Relaxed surfaces of HgCd2Mg3Sb12 (C2)

Miller indices refer to the conventional cell with roughly a = 27.2 Å, b = 5.0 Å, c = 8.6 Å, beta = 108.1°. A slab's termination, or an adsorbate's site, needn't be the most stable one. Unless it was free, the lattice is the bulk crystal's, which may come from another functional.

A (201) slab (8 Cd, 4 Hg, 12 Mg and 48 Sb atoms), relaxed in r2SCAN+rVV10:
72
Lattice="5.0248 0 0 0 36.4286 0 0 0 26.6067" pbc="T T F"
Hg 0.001 6.097 7.961
Cd 5.02 18.207 8.004
Cd 5.021 30.357 7.958
Sb 0.763 1.204 8.906
Sb 4.257 23.092 8.936
Sb 0.751 25.481 8.941
Sb 2.097 28.956 8.937
Sb 2.921 31.761 8.932
Sb 4.259 35.248 8.905
Sb 2.081 4.702 9.022
Sb 2.941 7.471 9.039
Sb 4.255 10.949 8.971
Sb 0.769 13.33 8.975
Sb 2.092 16.809 8.997
Sb 2.923 19.61 8.984
Mg 1.105 33.742 10.327
Mg 3.933 2.693 10.367
Mg 1.087 9.457 10.425
Mg 3.919 14.837 10.392
Mg 1.096 21.591 10.371
Mg 3.899 26.984 10.358
Sb 4.391 19.511 11.446
Sb 0.628 29.078 11.397
Sb 4.388 31.653 11.393
Sb 1.804 1.257 11.547
Sb 0.627 4.772 11.473
Sb 4.399 7.362 11.486
Sb 0.618 16.925 11.455
Sb 3.213 35.173 11.543
Sb 3.223 10.894 11.608
Sb 1.803 13.393 11.61
Sb 3.206 23.035 11.573
Sb 1.798 25.545 11.579
Cd 2.506 6.073 13.232
Cd 2.506 18.222 13.203
Hg 2.514 30.351 13.153
Cd 5.019 -0.002 13.375
Cd 5.018 24.278 13.404
Hg 0.001 12.149 13.454
Sb 4.31 16.955 15.027
Sb 0.694 19.465 15.034
Sb 4.315 29.107 14.997
Sb 0.71 31.606 14.999
Sb 3.139 1.299 15.134
Sb 4.317 4.815 15.059
Sb 0.701 7.327 15.063
Sb 1.887 35.138 15.12
Sb 1.875 10.847 15.214
Sb 3.14 13.422 15.21
Sb 1.879 22.989 15.161
Sb 3.131 25.575 15.152
Mg 1.421 3.378 16.24
Mg 1.387 15.517 16.249
Mg 3.608 20.91 16.236
Mg 1.406 27.663 16.214
Mg 3.6 33.043 16.182
Mg 3.618 8.758 16.28
Sb 4.594 1.369 17.584
Sb 0.41 22.89 17.623
Sb 4.604 25.691 17.61
Sb 3.281 29.17 17.632
Sb 1.743 31.551 17.635
Sb 0.429 35.03 17.567
Sb 3.275 4.867 17.7
Sb 1.746 7.252 17.701
Sb 0.409 10.739 17.674
Sb 4.609 13.544 17.669
Sb 3.263 17.019 17.666
Sb 1.744 19.408 17.671
Cd 2.508 12.143 18.649
Cd 2.508 24.293 18.603
Hg 2.513 36.403 18.646

A (51-2) slab (8 Cd, 4 Hg, 12 Mg and 48 Sb atoms), relaxed in r2SCAN+rVV10 with the first 36 atoms held:
72
Lattice="13.2361 0 0 0.9493 13.8429 0 0 0 25.1963" pbc="T T F"
Hg 13.235 0 10.245
Cd 4.73 4.617 10.244
Cd 9.456 9.226 10.242
Sb 2.829 0.489 10.506
Sb 7.562 5.091 10.509
Sb 12.288 9.706 10.506
Sb 5.661 9.048 10.747
Sb 0.935 4.433 10.751
Sb 10.387 13.652 10.756
Sb 12.056 2.556 10.872
Sb 3.542 7.168 10.871
Sb 8.267 11.78 10.866
Mg 5.669 0.292 11.002
Mg 10.392 4.917 11.008
Mg 1.881 9.515 11.01
Sb 3.067 2.94 11.902
Sb 7.791 7.552 11.898
Sb 12.518 12.163 11.892
Hg 9.42 1.174 13.297
Cd 0.915 5.79 13.296
Cd 5.641 10.4 13.294
Sb 12.25 1.663 13.558
Sb 3.747 6.265 13.561
Sb 8.473 10.88 13.559
Sb 5.623 0.983 13.808
Sb 10.356 5.607 13.803
Sb 1.846 10.222 13.8
Sb 8.241 3.73 13.925
Sb 12.963 8.342 13.923
Sb 4.452 12.953 13.918
Mg 1.854 1.465 14.055
Mg 6.577 6.09 14.06
Mg 11.302 10.688 14.062
Sb 8.703 13.336 14.945
Sb 12.488 4.114 14.954
Sb 3.976 8.726 14.95
Sb 2.935 8.716 6.856
Sb 7.616 13.244 6.858
Sb 4.711 3.346 7.647
Sb 9.512 7.977 7.646
Sb 2.85 1.242 7.72
Sb 0.991 12.611 7.682
Sb 7.45 6.065 7.807
Sb 12.201 10.641 7.796
Cd 13.733 7.983 7.906
Cd 8.655 3.429 7.965
Sb 11.401 3.736 7.955
Hg 5.376 12.165 7.991
Mg 5.014 7.468 8.268
Mg 9.792 12.078 8.254
Mg 0.758 2.814 8.426
Sb 6.709 1.597 8.666
Sb 3.01 10.878 8.714
Sb 11.563 6.44 8.898
Sb 12.98 0.387 16.302
Mg 10.92 2.222 16.405
Sb 4.508 4.884 16.421
Mg 2.466 6.808 16.425
Cd 10.253 6.81 16.427
Sb 9.26 9.525 16.409
Mg 7.164 11.397 16.388
Cd 1.693 11.515 16.359
Hg 5.533 2.146 16.511
Sb 8.275 2.968 16.684
Sb 13.041 7.563 16.685
Sb 4.509 12.16 16.67
Sb 1.816 2.303 16.764
Sb 6.434 6.83 16.933
Sb 11.162 11.448 16.991
Sb 3.761 0.745 18.091
Sb 8.547 5.367 18.11
Sb 13.321 9.993 18.071

A (71-1) slab (8 Cd, 4 Hg, 12 Mg and 48 Sb atoms), relaxed in r2SCAN+rVV10 with the first 36 atoms held:
72
Lattice="9.9724 0 0 -2.5377 18.3733 0 0 0 25.1969" pbc="T T F"
Sb 9.099 3.903 10.242
Sb 4.086 16.152 10.245
Sb 1.604 10.022 10.255
Mg 5.663 5.301 11.145
Mg 8.148 11.426 11.134
Mg 0.652 17.564 11.136
Sb 2.859 5.944 11.275
Sb 5.337 12.08 11.271
Sb -2.154 18.193 11.278
Sb 1.315 2.495 11.394
Sb 3.79 8.614 11.391
Sb 6.277 14.746 11.395
Sb 6.914 2.756 11.638
Sb -0.586 8.877 11.636
Sb 1.904 15.006 11.637
Cd 0.046 6.075 11.901
Hg 2.525 12.203 11.902
Cd 5.006 18.328 11.9
Sb 4.092 0.865 13.297
Sb 6.567 6.989 13.295
Sb -0.928 13.108 13.307
Mg 0.657 2.276 14.188
Mg 3.131 8.387 14.197
Mg 5.617 14.512 14.186
Sb 7.824 2.905 14.33
Sb 0.327 9.03 14.328
Sb 2.805 15.165 14.323
Sb 8.756 5.581 14.446
Sb 1.258 11.7 14.443
Sb 3.745 17.832 14.448
Sb 4.382 5.842 14.69
Sb 6.855 11.963 14.688
Sb -0.627 18.092 14.689
Cd 5.012 3.04 14.952
Cd 7.487 9.161 14.954
Hg -0.007 15.289 14.955
Sb 1.8 0.694 7.089
Sb 4.222 6.828 7.098
Sb 6.769 13.009 7.118
Sb -1.055 11.547 8.22
Sb 6.394 5.454 8.279
Sb 1.439 17.864 8.421
Sb 2.075 5.701 8.525
Sb 4.635 11.834 8.507
Sb 7.084 17.941 8.52
Sb 5.371 2.902 8.723
Hg 4.877 8.978 8.685
Mg 7.917 1.735 8.803
Cd 2.493 2.827 8.778
Mg 0.376 7.888 8.79
Sb 7.802 9.085 8.836
Mg 2.94 14.002 8.775
Cd 7.538 15.09 8.831
Sb 0.457 15.21 8.898
Sb 6.553 16.191 16.293
Sb 1.488 3.844 16.485
Sb 3.982 9.838 16.529
Mg 2.315 17.098 16.776
Mg 7.547 4.463 16.927
Mg 0.023 10.445 16.953
Hg 9.28 0.468 17.203
Cd 4.915 12.341 17.225
Sb 4.121 14.994 17.23
Cd 2.209 6.454 17.291
Sb 5.27 6.052 17.404
Sb 7.808 12.247 17.39
Sb 2.596 0.07 17.471
Sb 3.825 2.604 17.536
Sb 6.357 8.645 17.547
Sb -1.195 14.895 17.527
Sb 9.474 2.943 18.325
Sb 1.974 8.99 18.359
